Relaxed structures from a DFT study of these cases:
- an O vacancy with added H near the interface of amorphous Al2O3 on amorphous InGa3Zn2O8
- an O vacancy near the interface of amorphous Al2O3 on amorphous InGa3Zn2O8

They can include metastable forms and reference structures, such as a clean host or a free molecule. Learned potentials proposed many of the starting structures, and made any amorphous part.

A periodic cell (Al52Ga30HIn10O157Zn20, charge +1), relaxed in r2SCAN:
270
Lattice="11 0 0 0 11 0 0 0 25.3497" pbc="T T T"
Ga 8.356 3.905 0.229
O 7.86 9.38 0.233
O 0.274 9.91 0.287
In 2.511 3.909 0.422
Zn 7.547 0.332 0.713
Zn 3.6 0.685 0.678
O 5.615 7.193 0.75
Ga 9.579 9.097 0.932
Ga 5.535 5.231 0.957
Ga 3.425 7.341 1
O 5.782 3.192 1.205
O 3.678 5.471 1.162
O 8.941 5.464 1.157
In 10.971 6.195 1.246
O 1.505 7.73 1.2
O 8.971 2.819 1.611
O 2.975 2.298 1.667
Zn 10.917 2.88 1.683
O 3.282 10.111 1.721
O 0.354 0.998 1.766
Zn 1.433 9.709 1.9
O 8.971 10.562 2.142
O 6.256 0.352 2.183
O 0.768 4.472 2.326
O 9.855 7.802 2.334
Ga 6.022 2.097 2.618
O 5.999 5.495 2.799
Zn 8.292 6.408 2.755
O 3.92 7.826 2.772
O 7.251 7.996 3.12
Ga 10.274 0.397 3.154
Zn 8.676 3.676 3.266
Ga 5.612 7.277 3.301
Ga 2.796 2.019 3.444
Ga 3.85 9.871 3.437
In 7.276 10.014 3.465
O 0.358 9.842 3.596
O 4.622 2.545 3.853
O 7.257 2.461 3.946
Zn 4.749 4.579 3.896
O 0.934 6.725 3.882
Ga 10.698 8.081 3.966
O 2.865 0.355 4.125
Ga 1.241 4.821 4.075
O 9.983 1.866 4.291
O 8.714 5.242 4.296
Zn 2.786 7.14 4.305
O 5.408 9.786 4.401
O 1.73 2.949 4.579
O 3.086 5.213 4.683
O 8.631 10.692 4.94
O 2.94 8.916 5.026
O 5.148 7.217 5.138
Zn 1.593 10.345 5.091
Ga 8.282 1.534 5.217
Ga 5.445 2.444 5.552
O 5.859 4.251 5.627
O 10.077 8.042 5.672
O 0.502 4.706 5.828
Zn 10.671 2.926 5.855
Ga 4.612 8.854 5.948
O 6.623 1.162 6.126
In 7.781 4.986 6.175
Zn 4.774 5.871 6.399
O 8.724 2.876 6.516
In 2.423 3.877 6.512
Zn 10.728 6.327 6.611
O 3.992 2.402 6.724
In 9.103 9.594 6.693
O 0.605 10.345 6.696
O 4.522 10.445 7.001
O 7.077 9.161 7.193
Ga 6.308 10.812 7.382
O 0.917 2.473 7.452
O 9.151 5.739 7.465
O 1.312 7.057 7.488
Zn 1.617 0.66 7.624
O 6.306 5.977 7.631
O 4.216 8.018 7.735
Ga 0.858 8.77 7.731
O 3.624 5.083 7.752
O 8.801 0.275 8.079
Ga 4.43 1.87 8.423
In 7.987 2.239 8.496
O 10.133 8.948 8.486
O 6.102 1.141 8.718
Zn 2.861 6.708 8.694
In 6.184 7.808 8.726
Ga 3.86 9.735 8.656
O 3.097 0.726 8.888
Ga 5.413 4.827 8.921
O 2.052 9.432 8.921
Ga 0.293 2.7 9.208
O 7.085 4.005 9.188
Zn 8.741 5.167 9.241
O 9.601 3.244 9.576
O 4.464 3.263 9.627
O 5.464 9.651 9.63
O 0.173 0.89 9.815
O 1.527 3.949 9.832
Ga 9.539 10.93 9.782
O 4.865 6.327 9.92
O 7.824 7.345 9.912
Ga 9.549 7.944 9.9
O 10.164 6.271 10.218
Zn 1.815 10.955 10.288
Zn 6.272 0.18 10.608
O 8.171 1.002 10.578
Ga 3.002 3.263 10.701
O 2.215 6.81 10.724
O 9.792 9.486 11.02
In 0.66 5.355 11.205
O 2.872 9.779 11.338
O 2.351 1.735 11.489
In 8.991 2.638 11.686
Zn 7.77 6.443 11.663
Ga 4.341 6.521 11.683
O 3.671 4.642 11.933
Ga 2.119 8.264 11.928
O 5.221 0.874 12.034
O 10.995 3.402 12.136
O 8.464 4.727 12.098
H 4.465 4.176 12.284
O 6.016 6.966 12.356
Zn 3.528 0.158 12.494
Ga 0.877 1.587 12.697
Ga 9.815 9.076 12.872
O 10.056 1.17 13.014
O 3.457 7.507 13
O 8.467 7.835 12.978
O 0.564 8.257 12.999
Ga 5.618 2.182 13.28
O 7.393 2.702 13.308
O 0.677 5.596 13.294
O 1.768 0.081 13.474
Ga 6.702 8.274 13.512
Al 8.093 4.277 13.746
O 6.654 10.058 13.711
Zn 3.453 3.094 13.759
Al 0.234 4.026 13.921
O 1.525 2.744 14.019
Al 0.685 7.018 14.303
O 9.808 9.928 14.51
O 9.593 3.876 14.591
O 7.491 5.604 14.736
Ga 9.662 0.771 14.793
Al 3.741 7.498 14.825
O 4.195 5.705 15.022
O 3.38 9.341 15.05
O 5.543 1.455 15.119
O 5.785 7.629 15.066
Al 2.001 10.49 15.105
Al 6.509 10.944 15.186
O 2.087 6.835 15.29
O 10.329 7.219 15.379
Al 5.853 5.804 15.59
O 3.267 3.417 15.706
O 8.112 0.46 15.841
O 0.849 4.282 15.787
Al 2.62 5.165 15.85
Al 8.711 6.531 15.796
Al 1.552 2.51 15.91
O 2.369 0.94 16.046
O 10.681 1.881 15.969
Al 10.034 8.927 16.042
O 8.302 8.262 16.107
O 0.745 9.655 16.074
Al 4.836 2.707 16.224
Al 9.871 3.551 16.413
O 5.896 4.124 16.399
O 5.798 9.877 16.411
Al 6.612 8.278 16.694
Al 4.132 9.428 16.672
O 9.046 5.159 16.887
O 8.187 2.859 16.979
O 4.124 7.707 16.992
O 6.794 6.389 17.104
Al 7.389 4.408 17.338
Al 8.041 1.202 17.479
O 2.649 5.337 17.605
O 4.415 1.961 17.718
O 3.016 10.211 17.68
O 1.655 2.587 17.804
Al 1.274 9.639 17.793
Al 2.8 1.029 17.955
Al 2.974 7.01 18.144
O 10.278 9.114 18.089
O 10.425 3.481 18.2
O 1.5 7.968 18.247
O 6.628 0.606 18.327
Al 1.313 4.362 18.39
O 6.897 8.557 18.428
O 9.463 0.801 18.458
Al 0.023 1.81 18.538
O 1.014 0.23 18.583
O 0.211 5.736 18.587
Al 7.333 6.858 18.895
Al 9.552 5.069 18.959
O 9.082 6.88 19.035
Al 10.853 7.441 18.956
O 7.599 4.793 19.054
Al 5.242 1.56 19.254
Al 9.551 10.24 19.343
Al 6.469 10.07 19.392
O 3.495 0.941 19.711
O 4.826 9.364 19.682
O 3.565 6.808 19.776
O 6.072 2.926 20.141
O 1.987 4.258 20.092
O 6.059 6.454 20.064
O 8.058 10.047 20.22
O 0.564 1.915 20.252
Al 1.083 0.167 20.485
Al 6.242 4.717 20.525
O 5.844 0.475 20.636
O 2.182 9.741 20.585
O 9.867 4.722 20.679
O 0.265 7.506 20.679
Al 5.009 7.837 20.651
Al 3.858 10.457 20.7
Al 3.041 5.517 20.836
O 10.535 10.341 20.769
Al 1.396 3.039 21.265
O 4.469 4.619 21.393
Al 6.676 1.834 21.5
Al 0.128 5.841 21.549
Al 1.811 8.16 21.543
O 6.352 8.568 21.636
O 1.888 6.267 21.933
O 3.681 8.213 21.889
Al 7.702 9.57 21.901
O 8.351 2.357 21.983
O 7.275 4.898 22.031
Al 8.959 4.227 22.156
O 1.108 0.416 22.275
O 2.777 2.463 22.266
O 0.493 3.996 22.401
O 4.009 10.936 22.492
Al 10.717 10.19 22.597
Al 4.221 3.41 22.67
O 9.194 9.066 22.725
O 9.863 6.044 22.779
O 7.203 0.105 22.861
O 5.713 2.473 22.851
O 0.906 8.842 23.042
Al 2.578 0.835 23.055
Al 6.652 5.78 23.45
O 5.074 6.398 23.446
Al 8.536 1.368 23.473
Al 4.288 7.922 23.493
Al 5.47 10.81 23.536
Al 9.321 7.484 23.561
O 10.039 0.488 23.879
O 9.32 3.779 23.95
Al 0.084 3.985 24.08
O 7.653 7.12 24.057
O 5.455 9.151 24.161
O 4.106 3.505 24.43
O 2.954 8.025 24.643
O 2.154 0.563 24.706
Al 5.761 2.61 24.771
O 6.69 4.585 24.828
Al 1.127 8.401 24.789
O 5.174 0.878 24.906
O 7.585 1.926 24.872
O 0.968 5.184 25.002
O 10.338 7.715 25
O 0.559 2.611 25.088
Al 6.649 8.202 25.082
Al 0.446 0.765 25.238

A periodic cell (Al52Ga30HIn10O157Zn20, charge +3), relaxed in r2SCAN:
270
Lattice="11 0 0 0 11 0 0 0 25.3497" pbc="T T T"
Ga 8.345 3.909 0.229
O 7.832 9.386 0.243
O 0.265 9.923 0.29
In 2.514 3.929 0.407
Zn 7.461 0.32 0.703
Zn 3.6 0.686 0.671
O 5.595 7.22 0.761
Ga 9.56 9.116 0.932
Ga 5.533 5.261 0.962
Ga 3.432 7.36 1.026
O 5.783 3.215 1.202
O 3.673 5.483 1.198
O 8.913 5.474 1.181
O 1.502 7.736 1.218
In 10.95 6.21 1.251
O 8.943 2.839 1.639
O 0.35 1.031 1.731
O 2.972 2.312 1.651
Zn 10.893 2.91 1.655
O 3.291 10.13 1.753
Zn 1.445 9.699 1.882
O 6.208 0.354 2.229
O 8.916 10.56 2.167
O 0.728 4.491 2.346
O 9.822 7.821 2.353
Ga 5.983 2.115 2.606
O 5.973 5.522 2.827
Zn 8.266 6.458 2.752
O 3.902 7.859 2.832
Ga 10.264 0.41 3.073
Zn 8.609 3.752 3.246
O 7.206 8.002 3.246
Ga 2.772 2.041 3.421
Ga 5.571 7.274 3.4
Ga 3.843 9.895 3.477
In 7.22 10.021 3.511
O 0.337 9.862 3.553
O 4.588 2.603 3.833
Zn 4.659 4.621 3.853
O 0.891 6.734 3.93
O 7.187 2.494 3.982
Ga 10.682 8.114 3.976
O 2.885 0.393 4.141
Ga 1.194 4.832 4.09
O 9.957 1.814 4.261
O 8.697 5.287 4.311
Zn 2.737 7.161 4.348
O 1.685 2.931 4.578
O 5.346 9.837 4.555
O 3.032 5.21 4.708
Zn 1.52 10.475 5.03
O 8.505 10.692 5.037
O 2.815 8.949 5.106
Ga 8.279 1.55 5.175
O 5.022 7.244 5.224
Ga 5.486 2.531 5.486
O 5.854 4.335 5.63
O 10.16 8.11 5.734
Zn 10.723 2.831 5.785
O 0.474 4.665 5.857
Ga 4.444 8.858 6.041
O 6.62 1.259 6.21
In 7.781 5.021 6.184
O 8.742 2.895 6.463
In 2.403 3.841 6.504
Zn 4.759 5.851 6.464
Zn 10.711 6.296 6.592
O 0.476 10.438 6.589
O 4.023 2.408 6.67
In 9.091 9.656 6.764
O 4.365 10.454 7.192
O 7.055 9.215 7.303
Ga 6.183 10.799 7.26
O 0.854 2.348 7.426
O 1.332 7.057 7.42
Ga 0.827 8.768 7.406
O 9.121 5.8 7.505
Zn 1.668 0.572 7.685
O 6.273 6.005 7.725
O 3.587 5.039 7.792
O 4.143 7.974 7.859
O 8.926 0.319 8.232
Ga 4.492 1.878 8.344
In 7.928 2.205 8.334
O 10.224 8.878 8.418
O 1.957 9.734 8.6
O 6.094 1.043 8.715
Zn 2.762 6.597 8.701
In 6.192 7.802 8.826
Ga 3.786 9.575 8.839
Ga 5.405 4.806 8.995
O 2.951 1.188 9.114
Ga 0.193 2.572 9.146
O 7.083 3.945 9.1
Zn 8.735 5.047 9.216
O 9.512 3.12 9.558
O 4.524 3.249 9.648
O 1.455 3.786 9.779
Ga 9.63 7.891 9.796
O 5.334 9.53 9.816
Ga 9.435 0.004 9.981
O 7.859 7.653 10.039
O 4.925 6.238 10.093
O 0.12 0.942 10.194
Ga 2.883 2.721 10.247
O 10.01 6.179 10.31
Zn 1.101 10.252 10.294
Zn 6.195 0.108 10.508
O 2.005 6.729 10.595
O 8.03 0.858 10.827
O 10.163 9.499 10.975
In 0.615 5.218 11.143
O 2.702 9.622 11.102
In 8.925 2.638 11.666
Zn 7.979 6.555 11.716
O 2.557 2.011 11.882
Ga 4.701 6.361 11.896
Ga 2.201 8.043 11.888
O 5.088 0.802 11.965
O 10.911 3.36 12.106
O 8.331 4.702 12.125
Zn 3.344 0.067 12.244
O 6.24 7.173 12.407
Ga 0.77 1.538 12.627
O 4.256 4.669 12.721
O 3.584 7.457 12.948
Ga 10.03 9.17 12.892
O 9.971 1.118 13.027
O 8.578 8.066 12.975
O 0.677 8.217 13.012
O 0.638 5.541 13.248
Ga 6.228 1.206 13.282
O 7.415 2.581 13.3
O 1.678 10.983 13.347
Zn 3.15 3.183 13.366
Ga 6.854 8.458 13.59
H 4.306 5.064 13.651
Al 8.019 4.22 13.773
Al 0.153 3.995 13.915
O 6.711 10.366 13.863
O 1.318 2.644 14.031
Al 0.685 6.954 14.281
O 9.535 3.833 14.613
O 9.86 9.959 14.557
O 7.528 5.634 14.723
Ga 9.683 0.787 14.846
Al 3.76 7.533 14.818
O 4.283 5.766 15.023
O 3.418 9.358 15.001
Al 2.004 10.479 15.025
O 5.56 1.45 15.068
O 5.878 7.732 15.063
O 2.127 6.786 15.196
O 3.322 3.415 15.385
O 10.357 7.215 15.373
Al 6.541 0.012 15.527
Al 5.931 5.87 15.599
O 0.874 4.288 15.742
Al 2.633 5.135 15.782
Al 8.749 6.539 15.803
Al 1.527 2.489 15.854
O 8.176 0.478 15.975
O 2.376 0.937 15.955
O 10.667 1.882 16.038
Al 4.838 2.76 16.107
O 8.335 8.279 16.102
Al 10.09 8.928 16.068
O 0.808 9.627 16.052
O 5.935 4.151 16.337
Al 9.86 3.553 16.442
O 5.789 9.841 16.524
Al 4.114 9.405 16.663
Al 6.67 8.273 16.756
O 9.057 5.17 16.893
O 4.094 7.681 16.915
O 8.189 2.887 17.035
O 6.809 6.411 17.119
Al 7.388 4.436 17.361
O 2.689 5.3 17.535
Al 8.1 1.256 17.597
O 4.444 2.002 17.612
O 3.034 10.238 17.647
O 1.704 2.601 17.735
Al 1.308 9.655 17.779
Al 2.83 1.051 17.9
Al 2.978 6.978 18.109
O 10.308 9.135 18.065
O 10.472 3.498 18.198
O 1.53 7.976 18.218
O 6.634 0.616 18.297
Al 1.345 4.362 18.368
O 9.509 0.834 18.531
Al 0.07 1.819 18.524
O 6.952 8.555 18.476
O 1.045 0.247 18.558
O 0.255 5.75 18.56
Al 10.896 7.451 18.949
Al 9.594 5.088 18.96
Al 7.375 6.857 18.957
O 9.128 6.896 19.029
O 7.617 4.837 19.066
Al 5.256 1.596 19.196
Al 6.479 10.066 19.435
Al 9.583 10.244 19.353
O 3.538 0.984 19.635
O 4.816 9.376 19.638
O 3.581 6.8 19.735
O 6.091 2.941 20.113
O 2.014 4.268 20.068
O 6.068 6.469 20.088
O 0.614 1.928 20.23
O 8.087 10.11 20.224
Al 1.101 0.179 20.481
Al 6.236 4.729 20.543
O 5.836 0.492 20.604
Al 5.005 7.86 20.63
O 2.222 9.778 20.576
O 9.887 4.741 20.677
O 0.296 7.523 20.668
Al 3.897 10.515 20.662
Al 3.056 5.531 20.825
O 10.574 10.322 20.764
Al 1.414 3.062 21.256
O 4.48 4.629 21.391
Al 6.679 1.842 21.489
Al 1.83 8.184 21.538
Al 0.147 5.859 21.557
O 6.362 8.642 21.561
O 1.906 6.277 21.925
O 3.69 8.2 21.878
Al 7.724 9.607 21.899
O 8.355 2.375 21.977
O 7.283 4.909 22.034
Al 8.967 4.237 22.15
O 1.109 0.433 22.272
O 2.787 2.472 22.255
O 0.507 4.015 22.395
O 4.022 10.961 22.47
Al 10.731 10.202 22.597
Al 4.225 3.421 22.667
O 9.203 9.082 22.727
O 7.203 0.132 22.85
O 5.715 2.482 22.843
O 9.877 6.061 22.781
Al 2.584 0.845 23.045
O 0.917 8.851 23.043
Al 8.543 1.393 23.476
Al 6.656 5.787 23.451
O 5.082 6.412 23.457
Al 4.272 7.922 23.494
Al 5.472 10.823 23.523
Al 9.322 7.497 23.561
O 10.044 0.505 23.874
O 9.321 3.792 23.953
O 7.652 7.136 24.05
Al 0.086 4.009 24.073
O 5.452 9.158 24.132
O 4.11 3.514 24.427
O 2.163 0.567 24.698
O 2.953 8.034 24.661
Al 5.764 2.625 24.765
O 6.687 4.603 24.834
Al 1.123 8.406 24.793
O 5.199 0.877 24.918
O 7.587 1.941 24.881
O 0.961 5.206 25.013
O 10.329 7.727 25.012
O 0.568 2.633 25.075
Al 6.63 8.208 25.068
Al 0.45 0.782 25.215

A periodic cell (Al52Ga30HIn10O157Zn20, charge +3), relaxed in r2SCAN:
270
Lattice="11 0 0 0 11 0 0 0 25.3497" pbc="T T T"
Ga 8.365 3.858 0.196
O 7.832 9.38 0.247
O 0.28 9.883 0.273
In 2.535 3.908 0.434
Zn 7.489 0.331 0.732
Zn 3.61 0.659 0.705
O 5.581 7.198 0.709
Ga 9.573 9.102 0.914
Ga 5.553 5.245 1.008
Ga 3.473 7.342 1.029
O 5.776 3.214 1.222
O 8.939 5.411 1.187
O 3.691 5.461 1.201
O 1.528 7.701 1.219
In 10.978 6.175 1.259
O 9.045 2.778 1.553
Zn 10.981 2.854 1.638
O 0.399 0.973 1.731
O 2.988 2.286 1.684
O 3.342 10.037 1.712
Zn 1.474 9.687 1.862
O 8.964 10.547 2.155
O 6.263 0.394 2.277
O 9.854 7.807 2.316
O 0.772 4.443 2.355
Ga 6.05 2.161 2.659
Zn 8.273 6.468 2.697
O 5.999 5.539 2.863
O 3.934 7.778 2.861
Ga 10.311 0.379 3.096
Zn 8.758 3.801 3.107
O 7.239 7.994 3.194
Ga 3.885 9.801 3.442
Ga 2.837 2.013 3.461
Ga 5.613 7.289 3.515
O 0.402 9.841 3.549
In 7.273 10.01 3.506
O 4.633 2.619 3.89
O 7.351 2.635 3.87
Zn 4.704 4.646 3.922
Ga 10.699 8.106 3.939
O 0.857 6.673 3.955
O 2.996 0.338 4.108
Ga 1.205 4.761 4.114
O 8.815 5.309 4.224
O 10.049 1.801 4.278
Zn 2.709 7.099 4.341
O 5.406 9.631 4.473
O 1.74 2.858 4.654
O 3.026 5.176 4.695
Zn 1.623 10.435 5.018
O 8.597 10.715 4.985
Ga 8.293 1.582 5.072
O 2.876 8.874 5.075
O 5.143 7.125 5.343
Ga 5.382 2.513 5.603
O 5.884 4.289 5.701
O 10.152 8.152 5.669
Zn 10.818 2.739 5.845
O 6.555 1.148 5.859
O 0.467 4.601 5.878
In 7.864 4.946 6.027
Ga 4.487 8.758 6.034
O 8.748 2.862 6.442
Zn 10.77 6.357 6.472
In 2.417 3.87 6.567
O 0.689 10.482 6.627
Zn 4.843 5.773 6.665
In 9.153 9.685 6.734
O 4.018 2.403 6.855
O 4.409 10.417 7.027
Ga 6.192 10.865 7.11
O 9.14 5.837 7.329
O 1.378 7.101 7.336
O 7.122 9.312 7.301
Ga 0.914 8.816 7.466
O 1.124 2.358 7.665
Zn 1.882 0.564 7.772
O 3.478 5.099 7.818
O 6.415 5.87 7.878
O 4.224 8.008 7.902
O 9.248 0.373 8.164
O 10.265 8.858 8.344
In 8.216 2.224 8.384
O 6.264 1.201 8.498
Ga 4.554 1.98 8.562
Zn 2.756 6.674 8.694
O 2.002 9.678 8.747
In 6.256 7.852 8.806
Ga 3.885 9.757 8.757
Zn 9.033 5.131 9.051
O 3.395 0.751 9.26
Ga 5.83 4.834 9.313
Ga 0.588 2.671 9.425
O 9.873 3.281 9.394
O 7.452 3.919 9.578
O 5.444 9.634 9.748
O 4.699 3.384 9.751
Ga 9.701 8.031 9.825
Ga 9.667 0.115 9.935
O 7.923 7.822 10.028
O 1.786 3.859 10.215
O 5.144 6.321 10.161
O 10.094 6.291 10.245
Zn 6.529 0.126 10.269
O 0.308 1.051 10.479
O 8.228 1.12 10.512
Zn 1.209 10.244 10.465
O 2.017 6.849 10.603
O 10.271 9.597 10.923
Ga 3.402 3.442 11.061
In 0.623 5.339 11.196
Zn 3.767 0.291 11.329
O 2.778 9.69 11.344
In 8.631 3.061 11.378
O 5.516 0.921 11.685
Zn 8.079 6.823 11.742
Ga 4.825 6.534 11.931
O 2.986 1.958 12.028
Ga 2.231 8.079 11.976
O 10.656 3.357 12.053
O 4.149 4.722 12.248
O 8.379 5.001 12.218
Ga 0.232 1.478 12.539
O 6.331 7.34 12.472
O 8.677 8.352 12.934
O 3.596 7.399 12.976
Ga 10.213 9.463 12.988
O 9.477 1.13 13.088
O 7.216 2.863 13.132
O 0.69 8.176 13.09
Ga 6.328 1.281 13.223
H 3.976 4.682 13.208
O 0.819 10.747 13.175
O 0.498 5.507 13.268
Ga 6.958 8.577 13.687
Al 7.991 4.331 13.779
Zn 3.059 1.937 13.89
O 1.05 2.504 13.901
Al 0.014 3.932 13.853
O 6.651 10.46 13.893
Al 0.568 6.905 14.326
O 9.433 3.81 14.657
O 9.686 9.992 14.724
Al 1.715 10.294 14.721
O 7.473 5.667 14.793
Al 3.678 7.454 14.817
Ga 9.478 0.804 14.899
O 3.216 9.28 14.864
O 5.435 1.526 14.984
O 4.232 5.688 14.978
O 5.822 7.743 15.083
O 2.047 6.678 15.169
O 2.288 0.854 15.324
O 3.227 3.306 15.387
O 10.256 7.197 15.439
Al 6.38 0.085 15.535
Al 5.855 5.87 15.604
O 0.797 4.174 15.697
Al 2.575 5.024 15.704
Al 1.343 2.362 15.768
Al 8.645 6.549 15.906
O 7.983 0.564 16.026
O 0.729 9.562 16.017
O 10.555 1.827 16.088
Al 4.768 2.788 16.145
O 8.217 8.29 16.141
Al 9.979 8.918 16.12
O 5.868 4.15 16.395
Al 9.803 3.541 16.459
Al 3.94 9.464 16.497
O 5.63 9.878 16.486
O 3.957 7.733 16.838
Al 6.529 8.305 16.77
O 9.009 5.158 16.958
O 8.149 2.899 17.14
O 6.74 6.406 17.149
Al 7.321 4.438 17.407
O 2.615 5.258 17.47
O 2.92 10.407 17.47
O 4.397 1.973 17.646
O 1.667 2.427 17.629
Al 8.009 1.256 17.667
Al 1.248 9.676 17.716
Al 2.893 6.957 18.039
Al 2.823 1.079 18.105
O 10.247 9.139 18.066
O 10.518 3.494 18.189
O 1.494 8.016 18.218
Al 1.272 4.351 18.32
O 6.567 0.581 18.364
O 9.461 0.836 18.543
Al 0.027 1.778 18.514
O 0.221 5.773 18.55
O 6.844 8.548 18.493
O 0.977 0.186 18.623
Al 9.552 5.114 18.948
Al 10.855 7.472 18.95
Al 7.314 6.864 18.969
O 9.077 6.915 19.025
O 7.568 4.853 19.104
Al 5.259 1.558 19.242
Al 9.565 10.255 19.368
O 4.688 9.389 19.601
Al 6.412 9.987 19.565
O 3.517 0.992 19.738
O 3.546 6.763 19.654
O 1.999 4.218 19.999
O 6.092 2.912 20.131
O 6.024 6.465 20.123
O 0.605 1.91 20.22
O 8.077 10.139 20.228
Al 1.05 0.156 20.526
Al 6.218 4.714 20.557
Al 4.926 7.851 20.558
O 2.185 9.777 20.626
O 5.787 0.465 20.668
O 9.868 4.73 20.652
O 0.254 7.524 20.668
Al 3.864 10.486 20.732
Al 3.037 5.495 20.759
O 10.53 10.31 20.805
Al 1.409 3.049 21.237
O 4.446 4.59 21.36
O 6.326 8.759 21.372
Al 6.67 1.816 21.517
Al 0.123 5.845 21.535
Al 1.797 8.166 21.534
O 1.89 6.25 21.859
O 3.671 8.173 21.853
Al 7.719 9.62 21.896
O 8.351 2.353 21.975
O 7.275 4.882 22.04
Al 8.962 4.217 22.138
O 1.073 0.43 22.311
O 2.766 2.461 22.26
O 0.504 4.011 22.369
O 3.991 10.941 22.52
Al 10.706 10.175 22.631
Al 4.21 3.407 22.669
O 9.173 9.056 22.74
O 9.858 6.035 22.765
O 7.199 0.129 22.863
O 5.7 2.468 22.857
O 0.9 8.817 23.046
Al 2.559 0.842 23.072
O 5.084 6.383 23.383
Al 8.547 1.393 23.487
Al 6.652 5.757 23.461
Al 4.268 7.886 23.471
Al 5.464 10.819 23.541
Al 9.32 7.467 23.562
O 10.023 0.473 23.904
O 9.343 3.747 23.925
O 7.643 7.121 24.037
Al 0.11 3.968 24.058
O 5.478 9.124 24.066
O 4.102 3.49 24.431
O 2.961 7.995 24.646
O 2.178 0.528 24.724
Al 5.753 2.615 24.785
O 6.696 4.587 24.845
Al 1.135 8.364 24.793
O 5.21 0.856 24.947
O 7.577 1.944 24.881
O 0.605 2.589 25.046
O 0.968 5.165 25.014
O 10.335 7.687 25.004
Al 6.635 8.202 25.059
Al 0.461 0.743 25.219
